Relaxed structures: Fm-3m CaF2(111) on C2/c LuNbO4(010)

4 cells of CaF2(111) on 2 of LuNbO4(010), with [1-21] along [100]; the film is strained by +4.9% and −3.4% in the plane and −0.3% along its normal. The learned potential PET-MAD placed the film on the substrate, for up to three pairs of terminations. DFT then relaxed up to 6 Å on each side of the interface, with the rest of the substrate held and the rest of the film rigid, and the same atoms of each slab alone.

The interface (24 Ca, 48 F, 16 Lu, 16 Nb and 64 O atoms), relaxed in r2SCAN+rVV10:
168
Lattice="-4.6729 5.1506 0 -5.365 -5.1506 0 0 0 53.76" pbc="T T F"
O -5.234 -1.094 7.221
O -7.309 1.109 7.218
O -2.29 1.109 7.218
O -4.888 4.057 7.221
Lu -3.941 -2.572 8.217
Nb -6.276 0.005 8.249
Nb -1.257 0.005 8.249
Lu -3.595 2.579 8.217
O -5.396 -3.905 9.094
O -7.494 -1.245 9.088
O -2.475 -1.245 9.088
O -5.05 1.246 9.094
O -4.931 -1.305 9.894
O -7.613 1.306 9.89
O -2.594 1.306 9.89
O -4.585 3.845 9.894
Nb -8.783 0.002 10.669
Nb -3.764 0.002 10.669
Lu -6.446 -2.574 10.905
Lu -6.1 2.576 10.905
O -5.319 -4.286 11.784
O -7.574 -0.865 11.782
O -2.555 -0.865 11.782
O -4.973 0.864 11.784
O -5.149 -1.707 12.626
O -7.399 1.707 12.626
O -2.38 1.707 12.626
O -4.803 3.443 12.626
Lu -6.274 0 13.536
Lu -1.255 0 13.536
Nb -3.937 -2.575 13.733
Nb -3.591 2.575 13.733
O -5.084 -3.866 14.57
O -7.809 -1.284 14.57
O -2.79 -1.284 14.57
O -4.738 1.284 14.57
O -5.3 -1.284 15.251
O -7.248 1.284 15.251
O -2.229 1.284 15.251
O -4.954 3.867 15.251
Nb -6.447 -2.575 16.088
Nb -6.101 2.575 16.088
Lu -8.783 0 16.285
Lu -3.764 0 16.285
O -5.235 -3.443 17.195
O -7.658 -1.707 17.195
O -2.639 -1.707 17.195
O -4.889 1.707 17.195
O -5.062 -0.868 17.981
O -7.485 0.868 17.981
O -2.466 0.868 17.981
O -4.716 4.283 17.981
Lu -3.937 -2.575 18.891
Lu -3.591 2.575 18.891
Nb -6.274 0 19.088
Nb -1.255 0 19.088
O -5.473 -3.86 19.925
O -7.421 -1.291 19.925
O -2.402 -1.291 19.925
O -5.127 1.291 19.925
O -4.911 -1.291 20.606
O -7.636 1.291 20.606
O -2.617 1.291 20.606
O -4.565 3.86 20.606
Nb -8.783 0 21.443
Nb -3.764 0 21.443
Lu -6.447 -2.575 21.64
Lu -6.101 2.575 21.64
O -5.322 -4.283 22.55
O -7.572 -0.868 22.55
O -2.553 -0.868 22.55
O -4.976 0.868 22.55
O -5.148 -1.701 23.331
O -7.391 1.701 23.345
O -4.8 3.454 23.31
O -2.367 1.705 23.374
Lu -6.274 0 24.247
Lu -1.253 -0.006 24.25
Nb -3.937 -2.575 24.438
Nb -3.609 2.593 24.438
O -5.122 -3.847 25.25
O -7.766 -1.311 25.267
O -2.768 -1.291 25.254
O -4.761 1.303 25.26
O -5.25 -1.249 25.948
O -4.866 3.862 25.919
O -7.301 1.32 26.023
O -2.291 1.239 26.087
Nb -6.452 -2.558 26.742
Nb -6.066 2.608 26.775
Lu -8.79 0.017 27.044
Lu -3.824 -0.044 26.968
O -5.267 -3.417 27.838
O -7.433 -1.548 27.892
O -2.398 -1.468 27.86
O -5.096 1.513 27.899
F -4.621 4.172 28.59
F -7.887 0.682 29.045
F -4.253 -0.585 29.166
F -1.671 1.678 29.858
Ca -1.847 -0.477 29.977
Ca -4.798 -2.904 30.052
Ca -8.335 -1.595 30.095
Ca -5.844 0.886 30.053
F -6.24 -1.15 30.849
F -7.216 2.654 30.758
F -9.819 0.052 30.924
F -4.078 1.822 30.867
F -2.183 -0.251 32.26
F -4.794 -2.833 32.375
F -8.41 -1.554 32.477
F -5.888 0.965 32.463
Ca -3.71 1.471 33.139
Ca -5.376 -4.985 33.189
Ca -2.687 -2.422 33.172
Ca -6.339 -1.15 33.214
F -5.249 3.183 33.93
F -6.912 -3.32 33.954
F -4.198 -0.698 33.956
F -7.949 0.616 33.988
F -5.445 -4.956 35.511
F -2.762 -2.381 35.511
F -6.44 -1.093 35.511
F -3.757 1.482 35.511
Ca -6.982 -3.247 36.294
Ca -4.299 -0.672 36.294
Ca -7.977 0.616 36.294
Ca -5.294 3.191 36.294
F -4.84 -2.827 37.077
F -8.518 -1.539 37.077
F -2.158 -0.251 37.077
F -5.835 1.036 37.077
F -7.002 -3.239 38.635
F -4.32 -0.664 38.635
F -7.997 0.623 38.635
F -5.315 3.199 38.635
Ca -4.861 -2.818 39.418
Ca -8.539 -1.531 39.418
Ca -2.179 -0.243 39.418
Ca -5.857 1.045 39.418
F -5.402 -4.973 40.201
F -2.72 -2.397 40.201
F -6.398 -1.11 40.201
F -3.715 1.466 40.201
F -4.916 -2.797 41.762
F -8.594 -1.509 41.762
F -2.233 -0.221 41.762
F -5.911 1.066 41.762
Ca -5.468 -4.942 42.547
Ca -2.786 -2.367 42.547
Ca -6.464 -1.079 42.547
Ca -3.781 1.496 42.547
F -7.011 -3.228 43.328
F -4.328 -0.653 43.328
F -8.006 0.635 43.328
F -5.323 3.21 43.328
F -5.538 -4.909 44.864
F -2.855 -2.334 44.864
F -6.533 -1.046 44.864
F -3.85 1.529 44.864
Ca -7.077 -3.202 45.651
Ca -4.395 -0.627 45.651
Ca -8.072 0.661 45.651
Ca -5.39 3.236 45.651
F -4.975 -2.747 46.456
F -8.653 -1.459 46.456
F -2.293 -0.172 46.456
F -5.97 1.116 46.456

The strained slab of Fm-3m CaF2(111) alone (24 Ca and 48 F atoms), relaxed in r2SCAN+rVV10:
72
Lattice="-4.6729 5.1506 0 -5.365 -5.1506 0 0 0 30.24" pbc="T T F"
F -6.875 -3.344 6.546
F -4.194 -0.766 6.546
F -7.871 0.521 6.546
F -5.189 3.096 6.545
Ca -4.775 -2.889 7.337
Ca -8.454 -1.6 7.338
Ca -2.092 -0.314 7.337
Ca -5.77 0.974 7.337
F -5.317 -5.046 8.12
F -2.636 -2.469 8.12
F -6.313 -1.181 8.119
F -3.63 1.394 8.119
F -4.838 -2.863 9.656
F -8.515 -1.575 9.657
F -2.155 -0.287 9.656
F -5.833 1 9.656
Ca -5.389 -5.01 10.44
Ca -2.707 -2.435 10.439
Ca -6.384 -1.147 10.439
Ca -3.702 1.428 10.439
F -6.935 -3.295 11.22
F -4.252 -0.719 11.219
F -7.93 0.569 11.219
F -5.248 3.144 11.219
F -5.458 -4.978 12.774
F -2.775 -2.402 12.774
F -6.453 -1.115 12.774
F -3.771 1.461 12.774
Ca -6.995 -3.269 13.558
Ca -4.312 -0.693 13.558
Ca -7.99 0.594 13.558
Ca -5.308 3.17 13.558
F -4.853 -2.848 14.34
F -8.531 -1.56 14.34
F -2.171 -0.273 14.34
F -5.849 1.015 14.34
F -7.015 -3.261 15.898
F -4.333 -0.685 15.898
F -8.011 0.602 15.898
F -5.328 3.177 15.898
Ca -4.875 -2.839 16.681
Ca -8.552 -1.552 16.681
Ca -2.192 -0.264 16.681
Ca -5.87 1.023 16.681
F -5.416 -4.994 17.464
F -2.733 -2.419 17.464
F -6.411 -1.131 17.464
F -3.729 1.444 17.464
F -4.929 -2.818 19.025
F -8.607 -1.53 19.025
F -2.247 -0.243 19.025
F -5.924 1.045 19.025
Ca -5.482 -4.964 19.81
Ca -2.799 -2.388 19.81
Ca -6.477 -1.101 19.81
Ca -3.794 1.475 19.81
F -7.024 -3.25 20.592
F -4.341 -0.674 20.592
F -8.019 0.613 20.592
F -5.337 3.189 20.592
F -5.551 -4.93 22.127
F -2.869 -2.355 22.127
F -6.546 -1.067 22.127
F -3.864 1.508 22.127
Ca -7.09 -3.223 22.915
Ca -4.408 -0.648 22.915
Ca -8.086 0.64 22.915
Ca -5.403 3.215 22.915
F -4.989 -2.768 23.72
F -8.666 -1.481 23.72
F -2.306 -0.193 23.72
F -5.984 1.095 23.72
